Relaxed structures: C2/m Ga2O3(100) on P31c Si3N4(10-10)

5 cells of Ga2O3(100) on 2 of Si3N4(10-10), with [001] along [0001]; the film is strained by +1.9% and −3.3% in the plane and +1.1% along its normal. The learned potential PET-MAD placed the film on the substrate, for up to three pairs of terminations. DFT then relaxed up to 6 Å on each side of the interface, with the rest of the substrate held and the rest of the film rigid, and the same atoms of each slab alone.

The interface (80 Ga, 96 N, 120 O and 72 Si atoms), relaxed in r2SCAN+rVV10:
368
Lattice="5.6136 0 0 0 15.4883 0 0 0 56" pbc="T T F"
Si 5.57 0.753 6.524
Si 5.57 8.497 6.524
N 1.598 1.053 6.666
N 1.598 8.797 6.666
N 2.188 3.832 6.801
N 2.188 11.576 6.801
N 4.275 1.631 6.996
N 0.08 6.882 7.016
N 4.275 9.376 6.996
N 0.08 14.626 7.016
Si 2.639 2.337 7.148
Si 2.639 10.081 7.148
N 2.951 6.314 7.373
N 2.951 14.058 7.373
Si 1.681 7.311 7.627
Si 1.681 15.055 7.627
Si 2.659 4.718 8.116
Si 4.455 6.425 8.135
Si 2.659 12.462 8.116
Si 4.455 14.169 8.135
Si 4.406 1.581 8.815
N 4.346 4.861 8.812
Si 4.406 9.325 8.815
N 4.346 12.605 8.812
N 2.893 2.305 8.965
N 2.893 10.049 8.965
N 0.167 2.429 9.303
N 1.585 7.73 9.296
N 4.462 7.704 9.31
N 0.167 10.174 9.303
N 4.462 15.448 9.31
N 1.585 15.474 9.296
N 1.467 4.974 9.43
N 1.467 12.718 9.43
Si 5.582 4.106 9.741
Si 5.582 11.85 9.741
Si 1.6 1.611 9.827
Si 1.6 9.356 9.827
Si 1.617 6.413 10.38
Si 1.617 14.157 10.38
Si 4.442 7.4 10.982
Si 4.442 15.145 10.982
N 0.223 6.506 11.401
N 3.018 6.502 11.378
N 0.223 14.25 11.401
N 3.018 14.246 11.378
N 1.53 1.687 11.549
N 5.298 3.872 11.473
N 1.53 9.431 11.549
N 5.298 11.616 11.473
N 4.337 1.158 11.854
N 4.337 8.902 11.854
Si 5.612 2.301 12.124
Si 5.612 10.045 12.124
Si 5.612 5.221 12.508
Si 5.612 12.966 12.508
Si 2.806 1.349 12.674
Si 2.806 9.093 12.674
Si 2.806 6.173 13.058
Si 2.806 13.917 13.058
N 1.53 5.03 13.328
N 1.53 12.774 13.328
N 4.337 5.559 13.633
N 4.337 13.303 13.633
N 2.491 0 13.709
N 2.491 7.744 13.709
N 3.025 2.628 13.832
N 0.218 2.664 13.811
N 0.218 10.409 13.811
N 3.025 10.372 13.832
Si 1.64 3.558 14.245
Si 1.64 11.303 14.245
Si 4.447 2.557 14.823
Si 4.447 10.301 14.823
Si 2.806 0.222 15.395
Si 4.447 5.501 15.366
Si 2.806 7.966 15.395
Si 4.447 13.245 15.366
N 4.337 1.028 15.639
N 4.337 8.772 15.639
N 1.644 3.872 15.944
N 4.45 3.872 15.944
N 3.025 6.324 15.923
N 1.644 11.616 15.944
N 4.45 11.616 15.944
N 3.025 14.068 15.923
N 0.218 6.324 15.965
N 0.218 14.068 15.965
N 1.53 1.028 16.25
N 1.53 8.772 16.25
Si 5.612 0.222 16.494
Si 1.64 5.501 16.523
Si 5.612 7.966 16.494
Si 1.64 13.245 16.523
Si 1.64 2.557 17.066
Si 1.64 10.301 17.066
Si 4.447 3.558 17.644
Si 4.447 11.303 17.644
N 0.218 2.628 18.057
N 3.025 2.664 18.078
N 0.218 10.372 18.057
N 3.025 10.409 18.078
N 5.298 0 18.18
N 5.298 7.744 18.18
N 1.53 5.559 18.255
N 1.53 13.303 18.255
N 4.337 5.03 18.561
N 4.337 12.774 18.561
Si 5.612 6.173 18.831
Si 5.612 13.917 18.831
Si 5.612 1.349 19.215
Si 5.612 9.093 19.215
Si 2.806 5.221 19.381
Si 2.806 12.966 19.381
Si 2.806 2.301 19.765
Si 2.806 10.045 19.765
N 1.53 1.158 20.035
N 1.53 8.902 20.035
N 4.358 1.709 20.347
N 4.353 9.477 20.342
N 2.511 3.877 20.413
N 0.23 6.521 20.498
N 3.041 6.527 20.471
N 2.501 11.629 20.47
N 0.203 14.234 20.528
N 3.021 14.216 20.564
Si 1.65 7.424 20.889
Si 1.622 15.139 20.972
Si 4.438 6.479 21.478
Si 4.441 14.107 21.572
Si 4.419 1.612 22.072
Si 2.825 4.083 22.099
Si 4.46 9.451 22.079
Si 2.75 11.875 22.211
N 4.298 4.997 22.385
N 1.686 7.753 22.541
N 2.98 2.422 22.565
N 4.479 7.814 22.567
N 4.297 12.658 22.559
N 4.393 15.462 22.615
N 3.017 10.218 22.672
N 1.566 15.434 22.664
N 0.204 10.234 22.798
N 0.089 2.395 22.929
N 1.582 4.861 22.953
Si 1.621 1.592 23.152
Si 1.64 9.341 23.16
N 1.493 12.634 23.212
Si 5.551 4.714 23.574
Si 1.734 6.423 23.644
Si 5.547 11.83 23.574
Si 1.499 14.212 23.968
Si 4.562 7.301 24.202
Si 4.354 15.151 24.299
N 0.224 6.279 24.39
Si 5.474 2.348 24.719
N 3.023 6.707 24.697
N 1.465 1.719 24.895
N 1.593 9.122 24.91
N 0.032 14.262 24.891
N 5.082 3.939 25.021
N 2.802 14.742 24.968
N 4.29 1.226 25.127
N 5.253 11.325 25.219
N 4.488 8.567 25.418
Si 2.779 8.136 25.625
Si 0.145 9.776 25.551
Si 2.698 0.867 25.664
Ga 4.997 4.731 26.774
Ga 5.245 14.201 26.824
O 2.691 7.565 27.167
O 0.433 9.692 27.247
O 2.909 0.918 27.291
O 5.533 6.545 27.337
Ga 4.781 11.524 27.341
O 3.718 13.088 27.299
O 0.115 0.45 27.448
O 3.542 3.591 27.379
O 0.689 12.811 27.395
O 0.468 3.344 27.454
O 3.522 9.985 27.455
Ga 4.547 8.257 27.587
Ga 4.626 2.011 27.714
Ga 2.01 3.627 28.41
Ga 1.459 6.77 28.395
Ga 1.974 9.866 28.429
Ga 2.212 12.989 28.381
Ga 1.589 0.554 28.575
O 1.926 5.256 29.293
O 4.607 8.231 29.444
O 1.669 8.32 29.414
O 1.99 11.426 29.383
O 4.846 11.362 29.364
O 1.987 14.496 29.427
O 1.835 2.114 29.49
O 4.76 5.147 29.477
O 4.811 14.472 29.487
O 4.654 2.015 29.565
Ga 4.708 9.844 30.412
Ga 4.785 12.919 30.392
Ga 4.67 0.429 30.546
Ga 4.704 3.646 30.471
Ga 4.634 6.643 30.469
Ga 1.95 5.189 31.348
O 3.14 9.819 31.34
Ga 1.995 2.086 31.405
O 3.123 3.658 31.387
O 3.09 6.744 31.407
Ga 1.944 8.289 31.36
Ga 2.018 11.398 31.356
O 3.218 12.903 31.378
Ga 2.024 14.447 31.389
O 0.62 0.53 31.536
O 3.139 0.527 31.501
O 0.606 3.643 31.532
O 0.569 6.734 31.506
O 0.59 9.833 31.504
O 0.655 12.9 31.521
O 1.74 2.095 33.345
O 1.74 5.193 33.345
O 1.74 8.291 33.345
O 1.74 11.388 33.345
O 1.74 14.486 33.345
Ga 0.351 0.515 33.502
O 4.802 2.064 33.462
Ga 0.351 3.612 33.502
O 4.802 5.162 33.462
Ga 0.351 6.71 33.502
O 4.802 8.259 33.462
Ga 0.351 9.808 33.502
O 4.802 11.357 33.462
Ga 0.351 12.905 33.502
O 4.802 14.455 33.462
Ga 3.252 2.083 34.413
Ga 3.252 5.18 34.413
Ga 3.252 8.278 34.413
Ga 3.252 11.376 34.413
Ga 3.252 14.473 34.413
O 0.508 0.526 35.442
O 3.224 0.534 35.425
O 0.508 3.624 35.442
O 3.224 3.632 35.425
O 0.508 6.721 35.442
O 3.224 6.73 35.425
O 0.508 9.819 35.442
O 3.224 9.827 35.425
O 0.508 12.917 35.442
O 3.224 12.925 35.425
Ga 0.483 2.075 36.454
Ga 0.483 5.173 36.454
Ga 0.483 8.271 36.454
Ga 0.483 11.368 36.454
Ga 0.483 14.466 36.454
Ga 3.382 0.544 37.365
O 4.546 2.094 37.404
Ga 3.382 3.642 37.365
O 4.546 5.191 37.404
Ga 3.382 6.74 37.365
O 4.546 8.289 37.404
Ga 3.382 9.837 37.365
O 4.546 11.386 37.404
Ga 3.382 12.935 37.365
O 4.546 14.484 37.404
O 1.995 2.063 37.521
O 1.995 5.161 37.521
O 1.995 8.258 37.521
O 1.995 11.356 37.521
O 1.995 14.454 37.521
O 3.149 0.547 39.349
O 3.149 3.644 39.349
O 3.149 6.742 39.349
O 3.149 9.839 39.349
O 3.149 12.937 39.349
O 0.597 0.515 39.466
Ga 1.76 2.064 39.506
O 0.597 3.613 39.466
Ga 1.76 5.161 39.506
O 0.597 6.71 39.466
Ga 1.76 8.259 39.506
O 0.597 9.808 39.466
Ga 1.76 11.357 39.506
O 0.597 12.906 39.466
Ga 1.76 14.454 39.506
Ga 4.661 0.534 40.417
Ga 4.661 3.631 40.417
Ga 4.661 6.729 40.417
Ga 4.661 9.827 40.417
Ga 4.661 12.924 40.417
O 1.917 2.075 41.446
O 4.634 2.083 41.429
O 1.917 5.172 41.446
O 4.634 5.181 41.429
O 1.917 8.27 41.446
O 4.634 8.278 41.429
O 1.917 11.368 41.446
O 4.634 11.376 41.429
O 1.917 14.465 41.446
O 4.634 14.474 41.429
Ga 1.892 0.526 42.458
Ga 1.892 3.624 42.458
Ga 1.892 6.722 42.458
Ga 1.892 9.819 42.458
Ga 1.892 12.917 42.458
O 0.341 0.545 43.407
Ga 4.791 2.093 43.368
O 0.341 3.642 43.407
Ga 4.791 5.191 43.368
O 0.341 6.74 43.407
Ga 4.791 8.289 43.368
O 0.341 9.838 43.407
Ga 4.791 11.386 43.368
O 0.341 12.935 43.407
Ga 4.791 14.484 43.368
O 3.404 0.514 43.525
O 3.404 3.612 43.525
O 3.404 6.71 43.525
O 3.404 9.807 43.525
O 3.404 12.905 43.525
O 4.538 2.074 45.341
O 4.538 5.171 45.341
O 4.538 8.269 45.341
O 4.538 11.367 45.341
O 4.538 14.464 45.341
O 2.018 2.071 45.434
O 2.018 5.168 45.434
O 2.018 8.266 45.434
O 2.018 11.364 45.434
O 2.018 14.461 45.434
Ga 3.172 0.523 45.53
Ga 3.172 3.62 45.53
Ga 3.172 6.718 45.53
Ga 3.172 9.816 45.53
Ga 3.172 12.913 45.53
Ga 0.458 2.071 46.345
Ga 0.458 5.169 46.345
Ga 0.458 8.267 46.345
Ga 0.458 11.364 46.345
Ga 0.458 14.462 46.345
O 0.429 0.522 47.331
O 0.429 3.62 47.331
O 0.429 6.718 47.331
O 0.429 9.815 47.331
O 0.429 12.913 47.331
O 3.279 0.523 47.491
O 3.279 3.62 47.491
O 3.279 6.718 47.491
O 3.279 9.816 47.491
O 3.279 12.913 47.491
Ga 3.267 2.071 48.531
Ga 3.267 5.169 48.531
Ga 3.267 8.267 48.531
Ga 3.267 11.364 48.531
Ga 3.267 14.462 48.531
Ga 0.452 0.524 49.224
Ga 0.452 3.622 49.224
Ga 0.452 6.719 49.224
Ga 0.452 9.817 49.224
Ga 0.452 12.915 49.224
O 1.68 2.073 49.466
O 4.844 2.071 49.484
O 1.68 5.171 49.466
O 4.844 5.169 49.484
O 1.68 8.268 49.466
O 4.844 8.266 49.484
O 1.68 11.366 49.466
O 4.844 11.364 49.484
O 1.68 14.464 49.466
O 4.844 14.462 49.484

The strained slab of C2/m Ga2O3(100) alone (80 Ga and 120 O atoms), relaxed in r2SCAN+rVV10:
200
Lattice="5.6136 0 0 0 15.4883 0 0 0 35.84" pbc="T T F"
O 0.307 0.534 6.879
O 3.469 0.535 6.899
O 0.307 3.632 6.879
O 3.469 3.632 6.899
O 0.307 6.73 6.879
O 3.469 6.73 6.899
O 0.307 9.828 6.878
O 3.469 9.828 6.898
O 0.307 12.925 6.879
O 3.469 12.925 6.898
Ga 4.698 2.083 7.127
Ga 4.698 5.181 7.127
Ga 4.698 8.279 7.127
Ga 4.698 11.377 7.127
Ga 4.698 14.474 7.127
Ga 1.883 0.534 7.836
Ga 1.883 3.632 7.836
Ga 1.883 6.729 7.836
Ga 1.883 9.827 7.836
Ga 1.883 12.925 7.836
O 1.87 2.083 8.872
O 1.87 5.18 8.872
O 1.87 8.278 8.872
O 1.87 11.376 8.872
O 1.87 14.473 8.872
O 4.718 2.084 9.019
O 4.718 5.182 9.019
O 4.718 8.28 9.019
O 4.719 11.378 9.019
O 4.718 14.475 9.019
Ga 4.69 0.536 10.002
Ga 4.69 3.634 10.002
Ga 4.69 6.731 10.002
Ga 4.69 9.829 10.002
Ga 4.69 12.927 10.002
Ga 1.977 2.083 10.833
Ga 1.977 5.181 10.833
Ga 1.977 8.279 10.833
Ga 1.977 11.376 10.833
Ga 1.977 14.474 10.833
O 3.131 0.535 10.915
O 3.131 3.633 10.915
O 3.131 6.73 10.915
O 3.131 9.828 10.915
O 3.131 12.926 10.915
O 0.61 0.533 11.012
O 0.61 3.631 11.012
O 0.61 6.728 11.012
O 0.61 9.826 11.012
O 0.61 12.924 11.012
O 1.746 2.095 12.831
O 1.746 5.192 12.831
O 1.746 8.29 12.831
O 1.746 11.387 12.831
O 1.746 14.485 12.831
O 4.808 2.063 12.948
O 4.808 5.161 12.948
O 4.808 8.258 12.948
O 4.808 11.356 12.948
O 4.808 14.454 12.948
Ga 0.358 0.514 12.988
Ga 0.358 3.612 12.988
Ga 0.358 6.709 12.988
Ga 0.358 9.807 12.988
Ga 0.358 12.905 12.988
Ga 3.258 2.082 13.899
Ga 3.258 5.179 13.899
Ga 3.258 8.277 13.899
Ga 3.258 11.375 13.899
Ga 3.258 14.472 13.899
O 0.514 0.525 14.928
O 3.231 0.533 14.911
O 0.514 3.623 14.928
O 3.231 3.631 14.911
O 0.514 6.72 14.928
O 3.231 6.729 14.911
O 0.514 9.818 14.928
O 3.231 9.826 14.911
O 0.514 12.916 14.928
O 3.231 12.924 14.911
Ga 0.489 2.074 15.94
Ga 0.489 5.172 15.94
Ga 0.489 8.27 15.94
Ga 0.489 11.367 15.94
Ga 0.489 14.465 15.94
Ga 3.389 0.543 16.851
O 4.552 2.093 16.89
Ga 3.389 3.641 16.851
O 4.552 5.19 16.89
Ga 3.389 6.739 16.851
O 4.552 8.288 16.89
Ga 3.389 9.837 16.851
O 4.552 11.386 16.89
Ga 3.389 12.934 16.851
O 4.552 14.483 16.89
O 2.001 2.062 17.007
O 2.001 5.16 17.007
O 2.001 8.258 17.007
O 2.001 11.355 17.007
O 2.001 14.453 17.007
O 3.155 0.546 18.835
O 3.155 3.643 18.835
O 3.155 6.741 18.835
O 3.155 9.839 18.835
O 3.155 12.936 18.835
O 0.603 0.514 18.952
Ga 1.767 2.063 18.991
O 0.603 3.612 18.952
Ga 1.767 5.161 18.991
O 0.603 6.71 18.952
Ga 1.767 8.258 18.991
O 0.603 9.807 18.952
Ga 1.767 11.356 18.991
O 0.603 12.905 18.952
Ga 1.767 14.454 18.991
Ga 4.667 0.533 19.903
Ga 4.667 3.631 19.903
Ga 4.667 6.728 19.903
Ga 4.667 9.826 19.903
Ga 4.667 12.924 19.903
O 1.923 2.074 20.931
O 4.64 2.082 20.915
O 1.923 5.172 20.931
O 4.64 5.18 20.915
O 1.923 8.269 20.931
O 4.64 8.278 20.915
O 1.923 11.367 20.931
O 4.64 11.375 20.915
O 1.923 14.465 20.931
O 4.64 14.473 20.915
Ga 1.898 0.525 21.944
Ga 1.898 3.623 21.944
Ga 1.898 6.721 21.944
Ga 1.898 9.819 21.944
Ga 1.898 12.916 21.944
O 0.347 0.544 22.893
Ga 4.798 2.092 22.854
O 0.347 3.642 22.893
Ga 4.798 5.19 22.854
O 0.347 6.739 22.893
Ga 4.798 8.288 22.854
O 0.347 9.837 22.893
Ga 4.798 11.385 22.854
O 0.347 12.935 22.893
Ga 4.798 14.483 22.854
O 3.41 0.513 23.011
O 3.41 3.611 23.011
O 3.41 6.709 23.011
O 3.41 9.806 23.011
O 3.41 12.904 23.011
O 4.544 2.073 24.826
O 4.544 5.17 24.826
O 4.544 8.268 24.826
O 4.544 11.366 24.826
O 4.544 14.463 24.826
O 2.024 2.07 24.92
O 2.024 5.167 24.92
O 2.024 8.265 24.92
O 2.024 11.363 24.92
O 2.024 14.46 24.92
Ga 3.178 0.522 25.016
Ga 3.178 3.619 25.016
Ga 3.178 6.717 25.016
Ga 3.178 9.815 25.016
Ga 3.178 12.912 25.016
Ga 0.464 2.07 25.831
Ga 0.464 5.168 25.831
Ga 0.464 8.266 25.831
Ga 0.464 11.363 25.831
Ga 0.464 14.461 25.831
O 0.435 0.521 26.816
O 0.435 3.619 26.816
O 0.435 6.717 26.816
O 0.435 9.814 26.816
O 0.435 12.912 26.816
O 3.285 0.522 26.977
O 3.285 3.619 26.977
O 3.285 6.717 26.977
O 3.285 9.815 26.977
O 3.285 12.912 26.977
Ga 3.273 2.071 28.017
Ga 3.273 5.168 28.017
Ga 3.273 8.266 28.017
Ga 3.273 11.364 28.017
Ga 3.273 14.461 28.017
Ga 0.458 0.523 28.71
Ga 0.458 3.621 28.71
Ga 0.458 6.718 28.71
Ga 0.458 9.816 28.71
Ga 0.458 12.914 28.71
O 1.686 2.072 28.952
O 4.851 2.07 28.97
O 1.686 5.17 28.952
O 4.851 5.168 28.97
O 1.686 8.268 28.952
O 4.851 8.266 28.97
O 1.686 11.365 28.952
O 4.851 11.363 28.97
O 1.686 14.463 28.952
O 4.851 14.461 28.97

The interface (80 Ga, 96 N, 120 O and 72 Si atoms), relaxed in r2SCAN+rVV10:
368
Lattice="5.6136 0 0 0 15.4883 0 0 0 57.6" pbc="T T F"
N 0.843 6.242 6.721
N 0.843 13.987 6.721
N 1.518 1.291 6.904
N 1.518 9.035 6.904
N 2.784 3.973 7.302
N 2.784 11.717 7.302
Si 0.678 0.008 7.412
Si 0.678 7.752 7.412
Si 1.839 5.329 7.604
Si 1.839 13.073 7.604
Si 1.753 2.566 7.913
Si 1.753 10.31 7.913
Si 4.159 3.574 8.571
Si 4.159 11.318 8.571
N 0.137 2.799 8.808
N 0.137 10.543 8.808
N 5.445 0 8.954
N 5.445 7.744 8.954
N 3.015 2.407 9.111
N 3.015 10.151 9.111
N 1.544 5.553 9.277
N 1.544 13.297 9.277
N 4.273 5.07 9.476
N 4.273 12.814 9.476
Si 5.596 6.179 9.731
Si 5.596 13.924 9.731
Si 5.58 1.431 9.999
Si 5.58 9.175 9.999
Si 2.796 5.232 10.394
Si 2.796 12.976 10.394
Si 2.785 2.238 10.761
Si 2.785 9.982 10.761
N 1.443 1.181 10.973
N 1.443 8.926 10.973
N 4.348 1.651 11.26
N 4.348 9.395 11.26
N 2.494 3.848 11.364
N 0.181 6.541 11.419
N 2.494 11.592 11.364
N 0.181 14.285 11.419
N 2.994 6.516 11.513
N 2.994 14.26 11.513
Si 1.587 7.454 11.875
Si 1.587 15.198 11.875
Si 4.447 6.429 12.461
Si 4.447 14.173 12.461
Si 4.447 1.629 13.004
Si 2.806 4.094 13.032
Si 4.447 9.373 13.004
Si 2.806 11.838 13.032
N 4.337 4.9 13.277
N 4.337 12.644 13.277
N 1.644 0 13.582
N 4.45 0 13.582
N 0.218 2.452 13.603
N 3.025 2.452 13.561
N 1.644 7.744 13.582
N 4.45 7.744 13.582
N 0.218 10.196 13.603
N 3.025 10.196 13.561
N 1.53 4.9 13.887
N 1.53 12.644 13.887
Si 5.612 4.094 14.132
Si 5.612 11.838 14.132
Si 1.64 1.629 14.16
Si 1.64 9.373 14.16
Si 1.64 6.429 14.703
Si 1.64 14.173 14.703
Si 4.447 7.431 15.281
Si 4.447 15.175 15.281
N 0.218 6.5 15.695
N 3.025 6.536 15.716
N 0.218 14.244 15.695
N 3.025 14.281 15.716
N 5.298 3.872 15.818
N 5.298 11.616 15.818
N 1.53 1.687 15.893
N 1.53 9.431 15.893
N 4.337 1.158 16.198
N 4.337 8.902 16.198
Si 5.612 2.301 16.468
Si 5.612 10.045 16.468
Si 5.612 5.221 16.852
Si 5.612 12.966 16.852
Si 2.806 1.349 17.018
Si 2.806 9.093 17.018
Si 2.806 6.173 17.402
Si 2.806 13.917 17.402
N 1.53 5.03 17.673
N 1.53 12.774 17.673
N 4.337 5.559 17.978
N 4.337 13.303 17.978
N 2.491 0 18.053
N 2.491 7.744 18.053
N 3.025 2.628 18.176
N 0.218 2.664 18.155
N 0.218 10.409 18.155
N 3.025 10.372 18.176
Si 1.64 3.558 18.589
Si 1.64 11.303 18.589
Si 4.447 2.557 19.167
Si 4.447 10.301 19.167
Si 2.806 0.222 19.739
Si 4.447 5.501 19.71
Si 2.806 7.966 19.739
Si 4.447 13.245 19.71
N 4.337 1.028 19.983
N 4.337 8.772 19.983
N 1.644 3.872 20.289
N 4.45 3.872 20.289
N 0.218 6.324 20.31
N 3.025 6.324 20.268
N 1.644 11.616 20.289
N 4.45 11.616 20.289
N 0.218 14.068 20.31
N 3.025 14.068 20.268
N 1.53 1.028 20.594
N 1.53 8.772 20.594
Si 5.612 0.222 20.838
Si 5.612 7.966 20.838
Si 1.64 5.501 20.867
Si 1.64 13.245 20.867
Si 1.592 2.572 21.423
Si 1.631 10.309 21.38
Si 4.361 3.579 21.996
Si 4.409 11.322 21.985
N 0.186 10.377 22.299
N 0.14 2.622 22.383
N 2.968 10.479 22.432
N 2.922 2.728 22.5
N 5.289 7.7 22.495
N 5.324 15.465 22.539
N 1.54 5.508 22.589
N 1.514 13.246 22.651
N 4.25 5.049 22.873
N 4.291 12.741 22.974
Si 5.598 6.087 23.09
Si 5.575 13.868 23.204
Si 0.009 9.101 23.405
Si 5.522 1.369 23.546
Si 2.786 5.326 23.841
Si 2.766 12.849 23.87
Si 2.78 10.058 24.104
Si 2.762 2.487 24.219
N 1.502 8.92 24.256
N 1.454 1.27 24.487
N 4.383 9.522 24.491
N 4.256 1.716 24.635
N 0.262 6.219 24.739
N 3.017 6.76 24.858
N 0.197 14.25 24.891
N 3.021 14.259 24.899
N 2.616 4.024 25.027
N 2.507 11.515 24.989
Si 1.625 15.142 24.963
Si 1.421 7.453 25.186
Si 4.576 6.633 25.815
Si 4.423 14.144 26.043
Si 4.813 9.301 26.093
Si 4.452 1.608 26.337
N 0.134 7.959 26.341
Si 3.158 4.317 26.812
Si 3.054 11.495 26.758
N 4.249 12.692 26.849
N 4.528 0.093 26.922
N 4.229 3.026 27.069
N 4.018 5.77 27.08
N 3.715 9.902 27.103
O 2.048 11.588 28.034
O 2.115 4.285 28.061
O 3.017 7.806 28.822
O 0.14 1.561 28.931
Ga 4.354 6.367 28.919
Ga 4.492 12.739 28.866
O 0.159 14.097 28.902
O 3.181 14.118 28.939
Ga 4.461 0.072 29.009
O 3.167 1.52 28.997
Ga 4.465 2.923 29.04
O 5.542 7.849 28.961
Ga 4.271 9.27 28.981
O 5.177 10.956 29.02
O 5.191 4.67 29.181
Ga 1.32 4.654 29.702
Ga 1.28 11.029 29.66
Ga 1.643 1.595 29.942
Ga 1.519 7.832 29.851
Ga 1.665 14.035 29.906
O 1.524 6.195 30.718
O 1.535 9.495 30.678
O 1.558 3.217 30.829
O 1.553 12.43 30.816
O 4.179 6.294 30.87
O 4.187 9.38 30.885
O 4.269 12.514 30.858
O 1.623 0.061 30.954
O 4.413 0.07 30.971
O 4.244 3.112 30.95
Ga 4.301 4.721 31.826
Ga 4.292 10.96 31.827
Ga 4.295 7.827 31.867
Ga 4.328 14.009 31.921
Ga 4.324 1.594 31.966
Ga 1.432 6.252 32.732
O 0.302 7.836 32.679
Ga 1.43 9.411 32.727
Ga 1.395 0.069 32.823
Ga 1.415 3.198 32.777
O 0.237 4.747 32.792
O 0.233 10.91 32.786
Ga 1.416 12.454 32.772
O 0.272 1.649 32.879
O 2.794 4.747 32.927
O 2.78 7.837 32.913
O 2.791 10.915 32.925
O 0.26 13.983 32.875
O 2.788 1.639 32.967
O 2.799 13.991 32.954
O 1.654 0.069 34.754
O 1.654 3.167 34.754
O 1.654 6.264 34.754
O 1.654 9.362 34.754
O 1.654 12.46 34.754
O 4.206 0.1 34.872
Ga 3.043 1.649 34.911
O 4.206 3.198 34.872
Ga 3.043 4.747 34.911
O 4.206 6.296 34.872
Ga 3.043 7.845 34.911
O 4.206 9.393 34.872
Ga 3.043 10.942 34.911
O 4.206 12.491 34.872
Ga 3.043 14.04 34.911
Ga 0.142 0.082 35.822
Ga 0.142 3.179 35.822
Ga 0.142 6.277 35.822
Ga 0.142 9.375 35.822
Ga 0.142 12.472 35.822
O 0.17 1.63 36.834
O 0.17 4.728 36.834
O 0.17 7.825 36.834
O 0.17 10.923 36.834
O 0.17 14.021 36.834
O 2.886 1.638 36.851
O 2.886 4.736 36.851
O 2.886 7.834 36.851
O 2.886 10.931 36.851
O 2.886 14.029 36.851
Ga 2.911 0.089 37.863
Ga 2.911 3.187 37.863
Ga 2.911 6.284 37.863
Ga 2.911 9.382 37.863
Ga 2.911 12.48 37.863
O 4.462 0.071 38.813
Ga 0.012 1.62 38.774
O 4.462 3.168 38.813
Ga 0.012 4.718 38.774
O 4.462 6.266 38.813
Ga 0.012 7.815 38.774
O 4.462 9.364 38.813
Ga 0.012 10.913 38.774
O 4.462 12.461 38.813
Ga 0.012 14.011 38.774
O 1.399 0.101 38.93
O 1.399 3.199 38.93
O 1.399 6.296 38.93
O 1.399 9.394 38.93
O 1.399 12.492 38.93
O 0.245 1.618 40.758
O 0.245 4.715 40.758
O 0.245 7.813 40.758
O 0.245 10.911 40.758
O 0.245 14.008 40.758
Ga 1.634 0.101 40.915
O 2.797 1.649 40.875
Ga 1.634 3.198 40.915
O 2.797 4.747 40.875
Ga 1.634 6.296 40.915
O 2.797 7.845 40.875
Ga 1.634 9.394 40.915
O 2.797 10.942 40.875
Ga 1.634 12.491 40.915
O 2.797 14.04 40.875
Ga 4.347 1.631 41.826
Ga 4.347 4.728 41.826
Ga 4.347 7.826 41.826
Ga 4.347 10.924 41.826
Ga 4.347 14.021 41.826
O 4.374 0.081 42.838
O 4.374 3.179 42.838
O 4.374 6.277 42.838
O 4.374 9.374 42.838
O 4.374 12.472 42.838
O 1.477 0.089 42.854
O 1.477 3.187 42.854
O 1.477 6.285 42.854
O 1.477 9.383 42.854
O 1.477 12.48 42.854
Ga 1.502 1.638 43.867
Ga 1.502 4.736 43.867
Ga 1.502 7.833 43.867
Ga 1.502 10.931 43.867
Ga 1.502 14.028 43.867
Ga 4.216 0.071 44.777
O 3.053 1.62 44.816
Ga 4.216 3.169 44.777
O 3.053 4.717 44.816
Ga 4.216 6.266 44.777
O 3.053 7.815 44.816
Ga 4.216 9.364 44.777
O 3.053 10.912 44.816
Ga 4.216 12.462 44.777
O 3.053 14.01 44.816
O 5.603 1.65 44.934
O 5.603 4.747 44.934
O 5.603 7.845 44.934
O 5.603 10.943 44.934
O 5.603 14.04 44.934
O 4.47 0.091 46.75
O 4.47 3.188 46.75
O 4.47 6.286 46.75
O 4.47 9.384 46.75
O 4.47 12.481 46.75
O 1.376 0.094 46.843
O 1.376 3.191 46.843
O 1.376 6.289 46.843
O 1.376 9.387 46.843
O 1.376 12.484 46.843
Ga 0.222 1.642 46.939
Ga 0.222 4.739 46.939
Ga 0.222 7.837 46.939
Ga 0.222 10.935 46.939
Ga 0.222 14.032 46.939
Ga 2.936 0.093 47.754
Ga 2.936 3.191 47.754
Ga 2.936 6.288 47.754
Ga 2.936 9.386 47.754
Ga 2.936 12.484 47.754
O 2.965 1.642 48.739
O 2.965 4.74 48.739
O 2.965 7.837 48.739
O 2.965 10.935 48.739
O 2.965 14.033 48.739
O 0.115 1.642 48.9
O 0.115 4.739 48.9
O 0.115 7.837 48.9
O 0.115 10.935 48.9
O 0.115 14.032 48.9
Ga 0.128 0.093 49.94
Ga 0.128 3.191 49.94
Ga 0.128 6.288 49.94
Ga 0.128 9.386 49.94
Ga 0.128 12.484 49.94
Ga 2.942 1.64 50.633
Ga 2.942 4.738 50.633
Ga 2.942 7.836 50.633
Ga 2.942 10.933 50.633
Ga 2.942 14.031 50.633
O 1.714 0.091 50.875
O 4.163 0.093 50.893
O 1.714 3.189 50.875
O 4.163 3.191 50.893
O 1.714 6.287 50.875
O 4.163 6.289 50.893
O 1.714 9.384 50.875
O 4.163 9.386 50.893
O 1.714 12.482 50.875
O 4.163 12.484 50.893
